Relaxed structures: amorphous Co66B24P10

A learned potential made each cell by melting and quenching, and DFT then relaxed it at 0 K.

A cell of the glass, with its volume free (24 B, 66 Co and 10 P atoms), relaxed in r2SCAN:
100
Lattice="9.82 0 0 0 9.82 0 0 0 9.82" pbc="T T T"
P 9.704 4.908 0.093
B 2.716 0.503 0.227
B 9.085 1.499 0.244
Co 4.279 1.783 0.44
B 6.523 3.457 0.632
Co 4.003 6.512 0.631
Co 0.78 0.38 0.883
Co 4.788 4.309 0.923
Co 6.34 6.386 0.856
Co 2.49 8.349 1.016
Co 8.56 3.277 1.242
P 0.221 8.058 1.238
Co 2.641 3.442 1.521
Co 1.456 5.956 1.501
P 6.193 0.176 1.562
Co 7.924 8.173 1.65
P 0.79 2.335 1.743
Co 8.573 5.777 1.823
Co 4.991 8.272 1.876
Co 8.215 0.841 2.04
B 3.362 5.229 2.075
Co 2.683 0.753 2.208
Co 5.954 2.252 2.156
B 3.995 2.159 2.54
Co 6.639 4.539 2.528
B 3.048 6.973 2.497
B 6.902 6.793 2.845
B 3.272 8.769 3.014
Co 4.912 6.196 3.079
P 7.813 2.715 3.23
Co 1.241 7.903 3.157
Co 0.462 0.724 3.381
P 0.286 5.425 3.392
Co 4.692 0.409 3.505
Co 9.811 3.205 3.533
Co 4.369 3.828 3.526
B 8.744 9.251 3.458
Co 6.767 8.888 3.586
Co 2.405 5.242 3.804
Co 2.322 2.435 3.917
Co 8.678 7.264 3.863
B 4.916 8.165 4.006
Co 8.139 4.806 4.453
B 5.913 4.879 4.492
Co 3.231 7.381 4.541
Co 2.269 9.793 4.516
Co 8.308 1.16 4.739
Co 6.356 2.911 4.738
B 4.267 5.631 4.907
Co 6.415 6.768 4.942
P 0.32 8.55 5.025
B 0.508 2.005 5.065
B 3.099 3.886 5.185
P 6.147 0.478 5.263
Co 4.114 1.978 5.388
Co 0.653 6.387 5.396
Co 1.049 3.979 5.549
Co 7.882 8.809 5.803
Co 4.133 9.346 5.772
P 8.335 6.373 5.983
Co 4.875 4.262 6.235
Co 0.333 0.417 6.343
Co 8.847 2.96 6.282
Co 2.784 5.53 6.387
P 2.344 1.039 6.484
Co 4.687 7.046 6.52
Co 2.087 8.121 6.53
Co 7.085 4.591 6.751
Co 6.134 1.998 6.899
Co 2.822 3.162 7.16
Co 9.527 7.819 7.281
Co 5.9 9.326 7.324
B 1.315 6.39 7.371
B 0.879 3.437 7.477
Co 6.962 7.049 7.523
Co 8.164 0.931 7.589
Co 9.497 5.201 7.563
B 3.817 8.667 7.615
Co 3.897 1.133 7.92
B 7.514 2.993 7.938
B 7.808 8.795 7.885
B 3.761 4.752 8.101
Co 3.149 6.91 8.417
B 0.191 1 8.548
Co 5.41 5.66 8.549
B 5.157 7.632 8.536
Co 1.767 9.478 8.48
Co 5.386 3.292 8.618
Co 9.298 2.937 8.718
B 5.639 0.828 8.793
Co 1.844 4.691 8.846
Co 7.516 4.666 9.2
Co 0.909 7.06 9.206
Co 1.838 2.145 9.259
B 3.432 3.371 9.279
Co 8.354 6.926 9.411
Co 8.958 9.236 9.399
Co 4.212 9.159 9.465
Co 6.58 8.746 9.562
Co 7.071 1.675 9.746

A cell of the glass, with its volume free (24 B, 66 Co and 10 P atoms), relaxed in r2SCAN:
100
Lattice="9.8415 0 0 0 9.8415 0 0 0 9.8415" pbc="T T T"
Co 0.453 6.972 0.098
B 4.077 9.409 0.082
P 2.211 5.457 0.268
P 8.466 5.871 0.307
B 0.921 1.01 0.388
Co 2.886 1.086 0.435
Co 4.037 3.348 0.408
Co 7.679 1.092 0.512
B 4.564 7.726 0.588
B 9.328 9.81 0.603
Co 4.319 5.794 0.72
Co 1.516 3.116 0.789
Co 6.282 3.136 0.897
Co 5.998 9.079 0.948
Co 8.646 3.683 1.064
B 7.254 7.459 1.277
Co 1.083 9.068 1.544
Co 6.727 5.551 1.576
Co 0.624 5.185 1.723
Co 9.638 1.509 2.006
Co 3.589 9.026 1.95
Co 4.733 1.307 2.07
B 3.064 2.607 2.068
Co 2.359 6.964 2.064
B 7.703 2.249 2.2
Co 8.21 9.007 2.205
B 6.763 0.74 2.273
B 4.755 3.379 2.332
Co 3.155 4.655 2.447
Co 5.156 7.155 2.48
B 7.119 3.997 2.659
Co 2.219 0.942 2.967
B 7.107 7.361 3.021
Co 9.823 7.307 3.067
Co 1.38 3.308 3.249
B 1.783 8.541 3.337
Co 6.223 2.458 3.609
Co 8.734 3.313 3.577
Co 5.405 4.79 3.608
Co 5.932 9.26 3.57
P 9.705 5.191 3.738
B 3.932 6.147 3.85
B 0.363 1.737 3.973
Co 7.655 5.709 4.013
Co 0.208 9.602 3.974
Co 7.973 0.897 4.077
Co 3.795 2.772 4.072
Co 3.56 8.146 4.074
P 4.21 0.609 4.157
Co 1.924 5.881 4.262
Co 8.006 8.193 4.672
B 2.461 4.055 4.781
Co 5.683 6.977 4.898
Co 1.319 7.994 5.299
Co 0.514 3.918 5.442
Co 2.555 0.151 5.479
P 8.715 2.411 5.483
B 3.278 6.893 5.54
P 5.684 3.733 5.586
Co 9.568 6.336 5.633
Co 3.985 5.064 5.705
P 6.824 9.812 5.771
B 7.597 6.557 5.945
Co 4.761 9.025 5.944
Co 0.701 1.49 6.005
Co 7.953 4.483 6.195
Co 4.502 1.55 6.312
Co 6.846 2.106 6.333
Co 2.604 2.929 6.379
Co 1.805 5.51 6.732
B 4.717 7.135 6.747
Co 9.206 8.658 6.771
Co 6.749 8.041 7.035
B 1.261 9.639 6.979
Co 6.116 5.655 7.086
Co 2.755 7.823 7.174
B 0.929 3.597 7.366
B 9.636 0.64 7.609
Co 8.994 2.609 7.689
P 0.728 7.205 7.757
Co 3.148 0.143 7.912
Co 7.672 0.385 7.865
Co 5.236 3.458 7.894
Co 8.491 6.45 7.914
Co 4.007 5.939 8.213
Co 1.324 1.825 8.427
P 3.552 2.195 8.369
Co 4.777 8.377 8.414
Co 2.543 4.108 8.477
P 7.013 2.328 8.605
Co 7.446 4.438 8.779
B 6.579 9.015 8.85
Co 0.784 9.22 8.891
Co 0.199 4.512 9.025
Co 5.304 1.012 9.108
Co 6.308 6.807 9.318
B 5.561 4.837 9.387
Co 8.28 8.399 9.602
B 9.63 2.405 9.718
Co 2.734 7.765 9.656

A cell of the glass, with its volume free (24 B, 66 Co and 10 P atoms), relaxed in r2SCAN:
100
Lattice="9.8178 0 0 0 9.8178 0 0 0 9.8178" pbc="T T T"
Co 0.326 9.694 0.014
Co 2.595 8.947 0.069
Co 7.44 0.778 0.169
Co 4.833 0.314 0.379
Co 2.398 1.589 0.353
Co 4.265 3.219 0.359
Co 6.797 3.585 0.536
Co 5.186 5.534 0.583
Co 8.241 8.249 0.602
Co 2.771 6.498 0.757
Co 2.017 4.13 0.901
Co 0.33 2.38 1.275
P 8.756 4.069 1.334
P 5.891 1.861 1.434
Co 7.476 5.904 1.384
B 1.422 7.908 1.513
Co 0.192 6.03 1.616
Co 5.786 7.973 1.641
B 3.346 0.397 1.679
P 9.011 0.491 1.822
B 4.307 6.707 1.966
Co 1.394 0.196 2.308
Co 3.349 8.35 2.348
Co 7.923 2.313 2.431
P 2.387 2.353 2.405
Co 3.599 4.904 2.427
B 4.92 9.798 2.491
B 5.873 6.032 2.629
Co 7.056 9.727 2.613
Co 5.786 3.983 2.678
Co 9.605 8.347 2.706
Co 1.25 4.128 3.241
Co 1.806 6.674 3.244
Co 8.482 4.801 3.335
Co 7.288 7.348 3.436
Co 5.458 1.694 3.53
B 9.271 6.585 3.459
Co 3.342 0.612 3.744
Co 3.547 3.202 4.047
Co 4.494 6.709 3.963
Co 9.128 0.62 4.149
P 9.401 2.996 4.126
B 2.746 5.132 4.304
Co 1.389 1.833 4.49
P 7.079 0.873 4.633
Co 7.178 3.027 4.596
Co 6.526 5.433 4.61
P 3.331 8.362 4.583
Co 5.523 9.132 4.584
B 5.375 3.573 4.764
Co 1.287 9.098 4.923
Co 0.289 5.621 4.968
Co 8.891 8.018 5.03
B 8.362 4.405 5.441
B 6.695 7.507 5.501
Co 4.408 5.044 5.685
Co 2.491 6.576 5.67
P 3.352 2.069 5.868
Co 2.141 3.979 5.915
B 0.021 0.389 6.052
Co 5.613 1.618 6.197
Co 8.938 2.422 6.166
Co 3.43 9.78 6.232
Co 7.505 9.403 6.294
B 6.101 6.09 6.443
P 0.655 7.471 6.392
Co 4.663 7.655 6.428
Co 8.181 6.119 6.453
Co 6.56 4.01 6.739
Co 1.408 1.674 6.892
B 0.501 3.542 7.043
B 8.749 4.373 7.295
B 3.035 5.21 7.305
Co 0.795 5.53 7.345
Co 4.2 3.433 7.468
B 7.232 1.21 7.642
Co 1.459 9.157 7.663
Co 6.675 7.56 7.792
Co 5.485 9.634 7.832
Co 9.127 0.643 7.861
Co 9.019 7.994 7.916
Co 4.912 5.762 7.983
B 3.565 8.921 8.026
Co 2.714 7.064 8.119
Co 3.533 1.251 8.229
Co 2.046 3.582 8.412
B 7.583 9.318 8.398
Co 8.135 2.836 8.495
Co 5.779 2.096 8.647
Co 7.309 5.321 8.67
B 5.662 4.093 8.793
P 0.504 2.093 8.924
B 3.462 4.968 9.216
B 1.698 5.482 9.187
Co 9.701 4.585 9.314
Co 4.645 7.722 9.319
B 8.656 6.519 9.479
Co 0.721 7.261 9.464
B 6.375 8.793 9.628
B 6.638 6.964 9.731

A cell of the glass, with its volume free (24 B, 66 Co and 10 P atoms), relaxed in r2SCAN:
100
Lattice="9.8238 0 0 0 9.8238 0 0 0 9.8238" pbc="T T T"
Co 8.853 5.135 0.075
B 5.487 6.786 0.13
Co 0.821 3.417 0.207
Co 4.261 8.273 0.256
B 6.332 3.252 0.401
B 5.141 0.279 0.482
Co 8.179 2.642 0.502
Co 4.39 2.663 0.549
Co 0.257 7.299 0.481
B 8.301 8.373 0.547
B 0.052 9.298 0.867
Co 2.477 6.632 0.977
Co 8.045 0.4 1.111
Co 7.203 6.829 1.051
P 3.451 4.649 1.285
Co 0.704 1.253 1.649
Co 3.597 0.513 1.823
Co 6.053 1.616 1.79
Co 2.489 2.76 1.944
Co 6.922 4.403 2.034
Co 4.719 6.326 1.965
P 9.503 3.205 2.089
Co 5.781 8.81 2.055
B 3.643 8.09 2.165
Co 1.036 4.953 2.3
P 8.738 5.864 2.306
B 0.936 6.976 2.329
Co 1.577 8.83 2.341
Co 8.965 8.178 2.428
B 4.382 2.304 2.657
Co 7.909 2.073 3.141
B 1.902 0.882 3.244
P 7.511 9.64 3.234
Co 3.421 4.362 3.508
Co 2.608 6.761 3.552
P 5.542 5.257 3.73
Co 9.765 0.459 3.753
Co 1.043 2.83 3.814
Co 5.44 0.63 3.869
Co 7.266 6.574 3.871
Co 3.417 9.18 3.885
Co 8.767 4.269 3.982
Co 5.516 3.107 4.07
Co 0.116 6.524 4.088
Co 4.977 7.544 4.114
B 1.608 4.947 4.238
Co 3.306 1.904 4.309
B 9.22 2.118 4.786
Co 8.683 8.432 4.795
Co 1.385 8.559 4.929
B 6.713 8.31 5.016
P 7.32 2.765 5.176
Co 7.531 0.627 5.315
B 4.203 3.309 5.538
Co 4.05 5.604 5.476
Co 1.176 1.391 5.669
Co 2.27 3.821 5.806
Co 6.585 4.742 5.756
P 9.458 5.333 5.847
Co 1.757 6.216 5.829
B 7.863 6.87 5.759
P 3.242 0.218 5.852
Co 5.336 9.376 6.015
Co 9.045 3.319 6.327
Co 5.841 6.93 6.315
Co 3.452 7.84 6.269
P 9.517 9.674 6.454
Co 5.782 2.033 6.62
Co 9.795 7.456 6.7
Co 3.336 2.002 6.991
Co 7.503 8.52 7.034
Co 4.522 4.157 7.308
B 2.804 5.34 7.269
Co 1.79 9.539 7.446
Co 7.987 5.938 7.53
B 6.324 0.226 7.596
Co 8.174 1.203 7.672
Co 1.293 2.549 7.718
Co 0.679 4.862 7.733
B 6.016 5.4 7.726
B 5.238 8.272 7.761
Co 4.309 6.498 8.198
Co 4.38 0.225 8.341
Co 6.957 3.669 8.28
Co 1.872 6.965 8.29
B 3.317 8.325 8.312
B 4.694 2.515 8.416
P 9.093 3.176 8.47
B 9.71 6.563 8.53
Co 9.266 8.88 8.636
Co 2.786 4.389 9.045
B 8.12 7.165 9.101
Co 0.225 1.101 9.23
Co 6.27 1.486 9.186
B 6.94 5.756 9.245
Co 6.556 8.819 9.345
Co 2.55 1.606 9.43
Co 5.237 4.819 9.692
B 1.106 5.525 9.652
Co 1.967 9.103 9.766
